Relaxed structures from a DFT study of these cases:
- B in place of one Ta atom in the top plane of the Ta(110) surface
- B in place of one Ta atom 2.2 Å below the Ta(110) surface
- B in place of one Ta atom 4.6 Å below the Ta(110) surface

They can include metastable forms, forms that only their symmetry keeps from distorting, and reference structures, such as a clean host or a free molecule. Many lattices were held, and may come from another functional. Learned potentials proposed many of the starting structures, and made any amorphous part.

A slab (1 B and 47 Ta atoms), relaxed in rev-vdW-DF2 with the first 16 atoms held:
48
Lattice="8.0841 0 0 -2.6947 7.6218 0 0 0 25.2" pbc="T T F"
Ta 4.042 0 5.5
Ta 6.737 0.953 5.5
Ta 1.347 1.906 5.5
Ta 4.042 2.858 5.5
Ta -1.347 3.811 5.5
Ta 1.347 4.764 5.5
Ta 4.042 5.716 5.5
Ta -1.347 6.669 5.5
Ta 0 0 7.834
Ta 2.695 0.953 7.834
Ta 5.389 1.906 7.834
Ta 0 2.858 7.834
Ta 2.695 3.811 7.834
Ta 5.389 4.764 7.834
Ta 0 5.716 7.834
Ta 2.695 6.669 7.834
Ta 4.041 0.003 10.146
Ta 6.735 0.95 10.149
Ta 4.046 5.716 10.147
Ta 1.347 1.909 10.155
Ta 4.041 2.863 10.155
Ta -1.343 3.812 10.156
Ta 1.349 4.766 10.155
Ta -1.343 6.67 10.155
Ta 0.011 0.004 12.485
Ta 2.694 0.962 12.497
Ta 5.389 1.918 12.485
Ta 0 2.858 12.523
Ta 2.693 3.805 12.498
Ta 5.398 4.766 12.497
Ta -0.005 5.713 12.499
Ta 2.697 6.673 12.49
Ta 4.021 0.002 14.843
Ta 6.706 0.909 14.767
Ta 4.061 2.854 14.81
Ta 1.362 4.785 14.819
Ta 4.051 5.697 14.843
Ta -1.358 6.686 14.81
Ta 1.316 1.916 14.914
Ta -1.327 3.786 14.914
B -0.422 2.263 16.491
Ta -0.009 0.037 17.047
Ta 5.426 1.909 17.047
Ta 2.744 3.819 16.994
Ta -0.009 5.764 16.994
Ta 2.731 0.888 17.084
Ta 5.316 4.777 17.085
Ta 2.677 6.644 17.101

A slab (1 B and 47 Ta atoms), relaxed in rev-vdW-DF2 with the first 16 atoms held:
48
Lattice="8.0841 0 0 -2.6947 7.6218 0 0 0 25.2" pbc="T T F"
Ta 4.042 0 5.5
Ta 6.737 0.953 5.5
Ta 1.347 1.906 5.5
Ta 4.042 2.858 5.5
Ta -1.347 3.811 5.5
Ta 1.347 4.764 5.5
Ta 4.042 5.716 5.5
Ta -1.347 6.669 5.5
Ta 0 0 7.834
Ta 2.695 0.953 7.834
Ta 5.389 1.906 7.834
Ta 0 2.858 7.834
Ta 2.695 3.811 7.834
Ta 5.389 4.764 7.834
Ta 0 5.716 7.834
Ta 2.695 6.669 7.834
Ta 4.043 2.859 10.142
Ta 4.032 5.723 10.145
Ta -1.348 6.668 10.142
Ta 1.363 7.61 10.113
Ta 6.739 0.963 10.165
Ta 1.331 1.917 10.16
Ta -1.342 3.807 10.193
Ta 1.338 4.757 10.165
Ta 2.728 0.929 12.386
Ta 8.073 0.022 12.476
Ta 5.396 1.972 12.47
Ta 2.67 3.813 12.476
Ta 5.329 4.806 12.494
Ta -0.061 5.687 12.47
Ta 2.657 6.695 12.466
Ta 0.05 2.822 12.687
B 1.793 1.59 14.348
Ta 3.961 0.057 14.737
Ta 6.637 0.972 14.799
Ta 3.845 2.891 14.835
Ta 1.295 4.851 14.799
Ta 3.978 5.761 14.842
Ta -1.444 6.844 14.835
Ta 6.578 3.923 14.851
Ta 0.524 2.487 16.056
Ta 2.623 1.003 16.877
Ta 5.35 1.997 16.961
Ta -0.1 5.723 16.961
Ta 2.501 6.806 17.04
Ta 2.684 3.994 17.143
Ta 5.291 4.833 17.061
Ta 5.213 7.571 17.144

A slab (1 B and 47 Ta atoms), relaxed in rev-vdW-DF2 with the first 16 atoms held:
48
Lattice="8.0841 0 0 -2.6947 7.6218 0 0 0 25.2" pbc="T T F"
Ta 4.042 0 5.5
Ta 6.737 0.953 5.5
Ta 1.347 1.906 5.5
Ta 4.042 2.858 5.5
Ta -1.347 3.811 5.5
Ta 1.347 4.764 5.5
Ta 4.042 5.716 5.5
Ta -1.347 6.669 5.5
Ta 0 0 7.834
Ta 2.695 0.953 7.834
Ta 5.389 1.906 7.834
Ta 0 2.858 7.834
Ta 2.695 3.811 7.834
Ta 5.389 4.764 7.834
Ta 0 5.716 7.834
Ta 2.695 6.669 7.834
Ta 1.322 1.901 10.141
Ta -1.322 3.846 10.07
Ta 1.363 4.753 10.143
Ta 4.047 5.691 10.141
Ta -1.362 6.68 10.142
Ta 1.332 7.601 10.15
Ta 6.677 0.989 10.22
Ta 4.096 2.814 10.219
Ta 2.698 0.966 12.427
Ta -0.157 2.783 12.428
Ta 2.626 3.801 12.438
Ta 5.372 4.59 12.428
Ta -0.029 5.674 12.438
Ta 2.707 6.679 12.427
Ta 5.406 7.552 12.437
B 5.097 1.5 12.72
Ta 4.049 0.01 14.697
Ta 6.702 0.975 14.673
Ta 1.333 1.908 14.724
Ta 4.075 2.833 14.674
Ta 1.357 4.761 14.73
Ta 4.05 5.704 14.724
Ta -1.353 6.677 14.731
Ta -1.335 3.829 14.796
Ta 2.71 0.967 16.945
Ta 5.393 1.91 16.946
Ta 2.693 3.807 16.943
Ta 2.704 6.689 16.945
Ta 5.386 7.619 16.943
Ta 0.007 2.849 16.972
Ta 5.378 4.767 16.972
Ta 0.01 5.729 16.969
